Relaxed surfaces of SrZnBi2 (I4/mmm)

Miller indices refer to the conventional cell with roughly a = 4.6 Å, c = 22.9 Å. A slab's termination, or an adsorbate's site, needn't be the most stable one. Unless it was free, the lattice is the bulk crystal's, which may come from another functional.

A (101) slab (12 Bi, 6 Sr and 6 Zn atoms), relaxed in r2SCAN with the first 8 atoms held:
24
Lattice="4.5588 0 0 -2.2794 11.7666 0 0 0 28.0334" pbc="T T F"
Bi 2.279 11.325 12.172
Bi 2.279 3.529 12.956
Zn 0 5.221 13.291
Sr 2.279 8.215 13.882
Bi 0 10.883 14.409
Sr 0 1.785 14.936
Zn 2.279 4.779 15.527
Bi 0 6.471 15.861
Bi 0 0.139 7.64
Bi 2.279 4.85 8.374
Zn 0 5.914 9.352
Sr 2.279 8.848 9.4
Bi 0 11.582 9.645
Sr 0 2.586 10.208
Zn 2.279 5.66 11.115
Bi 0 7.52 11.559
Bi 2.279 10.45 17.047
Bi 2.279 2.516 17.262
Zn 0 4.361 17.717
Sr 2.279 7.331 18.46
Bi 0 10.136 19.166
Sr 0 1.189 19.346
Zn 2.279 4.064 19.508
Bi 0 5.128 20.477

A (101) slab (24 Bi, 12 Sr and 12 Zn atoms), relaxed in r2SCAN with the first 18 atoms held:
48
Lattice="4.5588 0 0 0 23.5331 0 0 0 28.8174" pbc="T T F"
Bi 2.279 11.325 12.172
Bi 0 23.092 12.172
Bi 2.279 3.529 12.956
Bi 0 15.295 12.956
Zn 0 5.221 13.291
Zn 2.279 16.987 13.291
Sr 2.279 8.215 13.882
Sr 0 19.982 13.882
Bi 0 10.883 14.409
Bi 2.279 22.65 14.409
Sr 0 1.785 14.936
Sr 2.279 13.552 14.936
Zn 2.279 4.779 15.527
Zn 0 16.546 15.527
Bi 0 6.471 15.861
Bi 2.279 18.238 15.861
Bi 2.279 10.442 16.645
Bi 0 22.208 16.645
Bi 0 0.165 7.661
Bi 2.279 4.873 8.352
Bi 0 16.542 8.385
Zn 0 5.948 9.32
Zn 2.279 17.644 9.324
Sr 0 20.632 9.4
Sr 2.279 8.95 9.633
Bi 2.279 23.339 9.67
Bi 0 11.648 9.971
Sr 0 2.602 10.226
Sr 2.279 14.38 10.419
Zn 2.279 5.613 11.088
Zn 0 17.417 11.091
Bi 2.279 19.257 11.533
Bi 0 7.483 11.577
Bi 2.279 2.517 17.24
Bi 0 14.276 17.285
Zn 0 4.387 17.73
Zn 2.279 16.116 17.726
Sr 0 19.153 18.399
Sr 2.279 7.398 18.591
Bi 2.279 21.886 18.846
Bi 0 10.194 19.147
Sr 0 1.051 19.185
Sr 2.279 12.901 19.417
Zn 2.279 4.052 19.498
Zn 0 15.889 19.493
Bi 2.279 16.991 20.432
Bi 0 5.127 20.466
Bi 2.279 9.836 21.157

A (105) slab (32 Bi, 16 Sr and 16 Zn atoms), relaxed in r2SCAN with the first 26 atoms held:
64
Lattice="9.1176 0 0 -2.2794 16.2219 0 0 0 28.3764" pbc="T T F"
Bi 2.279 1.279 12.165
Bi 6.838 1.279 12.165
Sr 2.279 7.881 12.277
Sr 6.838 7.881 12.277
Bi 2.279 11.418 12.566
Bi 6.838 11.418 12.566
Sr 2.279 14.954 12.855
Sr 6.838 14.954 12.855
Bi 0 5.335 12.967
Bi 4.559 5.335 12.967
Zn 0 2.506 13.377
Zn 4.559 2.506 13.377
Bi 0 9.816 14.188
Bi 4.559 9.816 14.188
Zn 2.279 0.904 14.999
Zn 6.838 0.904 14.999
Bi 0 14.297 15.41
Bi 4.559 14.297 15.41
Sr 2.279 4.678 15.521
Sr 6.838 4.678 15.521
Bi 2.279 8.215 15.81
Bi 6.838 8.215 15.81
Sr 2.279 11.751 16.099
Sr 6.838 11.751 16.099
Bi 0 2.132 16.211
Bi 4.559 2.132 16.211
Bi 4.561 16.087 7.855
Bi 2.281 4.326 8.793
Bi 6.838 4.415 8.767
Zn 2.279 7.04 8.811
Zn 6.835 7.12 8.857
Bi 2.195 14.604 9.038
Bi 6.927 14.584 9.02
Sr 6.843 11.016 9.26
Sr 2.271 11.054 9.256
Bi 0.024 8.418 9.476
Bi 4.531 8.423 9.472
Sr -0.083 1.903 9.686
Sr 4.644 1.906 9.688
Zn -0.002 5.469 10.096
Zn 4.562 5.475 10.103
Bi 4.565 13.182 10.712
Bi -0.006 13.043 11.03
Zn 6.837 4.155 11.646
Zn 2.281 4.13 11.664
Zn 2.278 15.503 16.712
Zn 6.839 15.477 16.731
Bi 4.565 6.589 17.346
Bi -0.006 6.45 17.665
Zn -0.004 14.157 18.273
Zn 4.561 14.163 18.281
Sr 2.194 1.504 18.688
Sr 6.921 1.507 18.691
Bi 0.027 11.209 18.904
Bi 4.534 11.214 18.9
Sr 2.288 8.578 19.121
Sr 6.833 8.616 19.116
Bi 2.364 5.028 19.338
Bi 6.75 5.048 19.356
Zn 6.841 12.513 19.52
Zn 2.279 12.592 19.566
Bi 6.838 15.217 19.61
Bi 2.278 15.306 19.583
Bi -0.002 3.545 20.522

A (100) slab (20 Bi, 10 Sr and 10 Zn atoms), relaxed in r2SCAN with the first 16 atoms held:
40
Lattice="4.5588 0 0 0 23.0873 0 0 0 26.7971" pbc="T T F"
Bi 2.279 0 12.259
Sr 0 2.72 12.259
Zn 2.279 5.772 12.259
Bi 0 7.497 12.259
Bi 2.279 11.544 12.259
Bi 0 15.591 12.259
Zn 2.279 17.315 12.259
Sr 0 20.368 12.259
Bi 0 0 14.538
Bi 2.279 4.047 14.538
Zn 0 5.772 14.538
Sr 2.279 8.824 14.538
Bi 0 11.544 14.538
Sr 2.279 14.263 14.538
Zn 0 17.315 14.538
Bi 2.279 19.04 14.538
Bi 0 7.071 7.426
Bi 0 16.016 7.426
Bi 2.279 0 7.456
Sr 0 2.89 7.858
Sr 0 20.197 7.858
Zn 2.279 5.837 8.168
Zn 2.279 17.25 8.168
Bi 0 0 9.606
Sr 2.279 8.815 9.936
Sr 2.279 14.272 9.936
Zn 0 5.822 9.98
Zn 0 17.266 9.98
Bi 2.279 3.905 10.11
Bi 0 11.544 10.072
Bi 2.279 19.182 10.11
Zn 2.279 6.001 16.474
Zn 2.279 17.086 16.474
Bi 2.279 11.544 16.613
Sr 0 2.741 16.766
Sr 0 20.346 16.766
Bi 2.279 0 17.036
Bi 0 7.298 17.006
Bi 0 15.789 17.006
Bi 0 0 19.068

A (107) slab (20 Bi, 10 Sr and 10 Zn atoms), relaxed in r2SCAN with the first 14 atoms held:
40
Lattice="4.5588 0 0 -2.2794 19.6938 0 0 0 28.1541" pbc="T T F"
Sr 2.279 10.713 12.177
Zn 0 5.23 12.376
Bi 0 8.088 12.438
Bi 2.279 14.153 13.044
Bi 2.279 0.525 13.651
Zn 2.279 3.383 13.712
Sr 2.279 17.594 13.912
Bi 0 12.307 14.38
Sr 2.279 7.019 14.849
Zn 0 1.536 15.049
Bi 0 4.394 15.11
Bi 2.279 10.46 15.717
Bi 0 16.526 16.323
Zn 0 19.383 16.385
Bi 0 2.175 7.728
Bi 2.279 7.909 8.171
Bi 2.279 0.335 8.415
Zn 2.279 10.583 8.634
Sr 0 5.474 8.906
Bi 0 11.778 9.503
Zn 0 8.819 9.645
Sr 2.279 14.397 9.709
Bi 2.279 17.899 10.167
Bi 2.279 4.213 11.006
Zn 2.279 7.166 10.989
Sr 0 1.572 11.158
Bi 0 16.275 11.556
Sr 2.279 13.852 16.526
Bi 0 8.635 16.918
Sr 2.279 3.389 17.49
Zn 2.279 17.37 17.742
Bi 0 0.704 17.826
Bi 2.279 6.64 18.7
Sr 2.279 10.109 19.049
Zn 0 15.532 19.121
Bi 0 12.671 19.167
Sr 0 18.753 19.635
Bi 0 4.92 19.776
Zn 2.279 13.818 20.104
Bi 2.279 16.489 20.57

A (102) slab (20 Bi, 10 Sr and 10 Zn atoms), relaxed in r2SCAN with the first 16 atoms held:
40
Lattice="4.5588 0 0 0 24.8225 0 0 0 26.9994" pbc="T T F"
Zn 2.279 5.368 11.94
Bi 0 11.574 11.94
Zn 2.279 17.78 11.94
Bi 0 23.985 11.94
Bi 0 6.973 12.574
Sr 2.279 14.104 12.939
Sr 0 20.618 13.061
Bi 2.279 2.927 13.427
Zn 0 4.531 14.06
Bi 2.279 10.737 14.06
Zn 0 16.942 14.06
Bi 2.279 23.148 14.06
Bi 2.279 18.546 14.694
Sr 0 0.855 15.059
Sr 2.279 7.37 15.181
Bi 0 14.501 15.547
Bi 0 0.642 7.6
Bi 2.279 5.003 9.04
Sr 0 22.294 9.002
Bi 2.279 0.119 9.57
Zn 0 5.966 10.041
Bi 2.279 12.185 9.977
Zn 0 18.618 10.225
Bi 2.279 20.121 10.215
Sr 0 2.614 10.62
Sr 2.279 8.872 10.959
Bi 0 16.154 11.302
Zn 2.279 3.956 16.063
Bi 0 10.015 16.134
Zn 2.279 16.199 16.283
Bi 0 22.16 16.416
Bi 0 5.442 16.875
Sr 2.279 12.573 16.994
Sr 0 18.869 17.34
Bi 2.279 1.493 17.873
Zn 0 2.969 17.879
Zn 0 15.539 18.071
Bi 2.279 21.481 18.47
Sr 0 24.148 19.001
Bi 2.279 16.533 19.107

A (112) slab (32 Bi, 16 Sr and 16 Zn atoms), relaxed in r2SCAN with the first 24 atoms held:
64
Lattice="11.9853 0 0 0 12.8943 0 0 0 27.8192" pbc="T T F"
Bi 2.164 3.224 11.893
Bi 2.164 9.671 11.893
Bi 9.818 1.612 12.357
Bi 9.818 4.835 12.357
Bi 9.818 8.059 12.357
Bi 9.818 11.283 12.357
Bi 5.486 0 12.821
Bi 5.486 6.447 12.821
Sr 6.765 3.224 13.178
Sr 6.765 9.671 13.178
Zn 3.392 1.612 13.91
Zn 3.392 4.835 13.91
Zn 3.392 8.059 13.91
Zn 3.392 11.283 13.91
Sr 0.018 3.224 14.641
Sr 0.018 9.671 14.641
Bi 1.297 0 14.998
Bi 1.297 6.447 14.998
Bi 8.951 1.612 15.462
Bi 8.951 4.835 15.462
Bi 8.951 8.059 15.462
Bi 8.951 11.283 15.462
Bi 4.619 3.224 15.926
Bi 4.619 9.671 15.926
Zn 4.532 2.057 8.027
Zn 4.532 4.39 8.027
Sr 1.462 3.224 8.637
Sr 2.405 9.671 8.643
Bi 3.021 0.046 8.723
Bi 3.021 6.401 8.723
Bi 10.47 1.56 9.402
Bi 10.47 4.887 9.402
Bi 10.682 8.082 9.448
Bi 10.682 11.259 9.448
Bi 6.005 9.671 9.533
Bi 6.522 3.224 9.781
Sr 7.453 6.582 10.032
Sr 7.453 12.759 10.032
Zn 4.3 1.64 10.792
Zn 4.3 4.807 10.792
Zn 4.274 7.982 10.783
Zn 4.274 11.36 10.783
Sr 0.984 0.015 11.542
Sr 0.984 6.432 11.542
Sr 5.799 6.462 16.277
Sr 5.799 12.88 16.277
Zn 2.509 1.535 17.036
Zn 2.509 4.913 17.036
Zn 2.483 8.087 17.027
Zn 2.483 11.255 17.027
Sr 11.315 0.135 17.787
Sr 11.315 6.312 17.787
Bi 0.261 9.671 18.038
Bi 0.778 3.224 18.287
Bi 8.087 1.635 18.371
Bi 8.087 4.812 18.371
Bi 8.298 8.007 18.417
Bi 8.298 11.334 18.417
Bi 3.762 6.493 19.096
Bi 3.762 12.848 19.096
Sr 4.378 3.224 19.177
Sr 5.321 9.671 19.182
Zn 2.252 8.504 19.792
Zn 2.252 10.837 19.792

A (118) slab (24 Bi, 12 Sr and 12 Zn atoms), relaxed in r2SCAN with the first 18 atoms held:
48
Lattice="6.4471 0 0 3.2236 17.3066 0 0 0 28.0533" pbc="T T F"
Sr 6.447 17.214 11.753
Sr 6.447 8.782 12
Bi 6.447 0.792 12.742
Zn 1.612 3.144 12.952
Zn 4.835 3.144 12.952
Bi 4.835 11.797 12.952
Bi 8.059 11.797 12.952
Bi 6.447 5.495 13.161
Sr 3.224 14.812 13.903
Sr 3.224 6.38 14.15
Bi 6.447 15.697 14.892
Zn 1.612 0.742 15.102
Zn 4.835 0.742 15.102
Bi 4.835 9.395 15.102
Bi 8.059 9.395 15.102
Bi 3.224 3.093 15.312
Sr 6.447 12.41 16.053
Sr 6.447 3.978 16.301
Sr 6.447 13.522 7.94
Bi 6.447 5.488 8.285
Bi 4.894 16.538 8.529
Bi 8 16.538 8.529
Bi 6.447 10.092 8.554
Zn 5.052 7.769 8.901
Zn 7.842 7.769 8.901
Sr 6.447 2.209 9.652
Sr 3.224 10.992 9.981
Bi 3.224 3.195 10.554
Zn 1.524 5.438 10.685
Zn 4.923 5.438 10.685
Bi 4.776 14.272 10.701
Bi 8.118 14.272 10.701
Bi 3.224 7.776 10.991
Bi 3.224 13.416 17.063
Bi 1.671 6.92 17.353
Bi 4.776 6.92 17.353
Zn 4.923 15.754 17.368
Zn 7.971 15.754 17.368
Bi 6.447 0.69 17.5
Sr 3.224 10.2 18.072
Sr 3.224 1.676 18.402
Zn 5.052 13.423 19.152
Zn 7.842 13.423 19.152
Bi 1.553 4.654 19.525
Bi 4.894 4.654 19.525
Bi 6.447 11.1 19.499
Bi 6.447 15.704 19.768
Sr 6.447 7.67 20.114

A (114) slab (16 Bi, 8 Sr and 8 Zn atoms), relaxed in r2SCAN with the first 16 atoms held:
32
Lattice="6.4471 0 0 3.2236 13.222 0 0 0 24.9756" pbc="T T F"
Bi 3.224 4.973 10.514
Sr 3.224 12.453 11
Zn 1.612 2.681 11.081
Zn 4.835 2.681 11.081
Bi 4.835 9.292 11.081
Bi 8.059 9.292 11.081
Sr 6.447 6.132 11.162
Bi 3.224 0.39 11.647
Bi 6.447 3.401 13.329
Sr 6.447 10.881 13.814
Zn 1.612 1.11 13.895
Zn 4.835 1.11 13.895
Bi 4.835 7.721 13.895
Bi 8.059 7.721 13.895
Sr 3.224 4.56 13.976
Bi 3.224 12.04 14.461
Bi 6.447 6.371 7.491
Bi 4.836 10.726 8.34
Bi 8.059 10.726 8.34
Sr 3.224 0.576 8.384
Sr 3.224 7.642 8.358
Zn 1.344 4.332 8.535
Zn 5.103 4.332 8.535
Bi 6.447 1.888 8.746
Bi 3.224 1.903 16.23
Zn 5.103 12.681 16.44
Zn 7.791 12.681 16.44
Sr 6.447 3.215 16.592
Bi 1.612 6.287 16.636
Bi 4.836 6.287 16.636
Sr 3.224 9.371 16.618
Bi 6.447 10.642 17.484
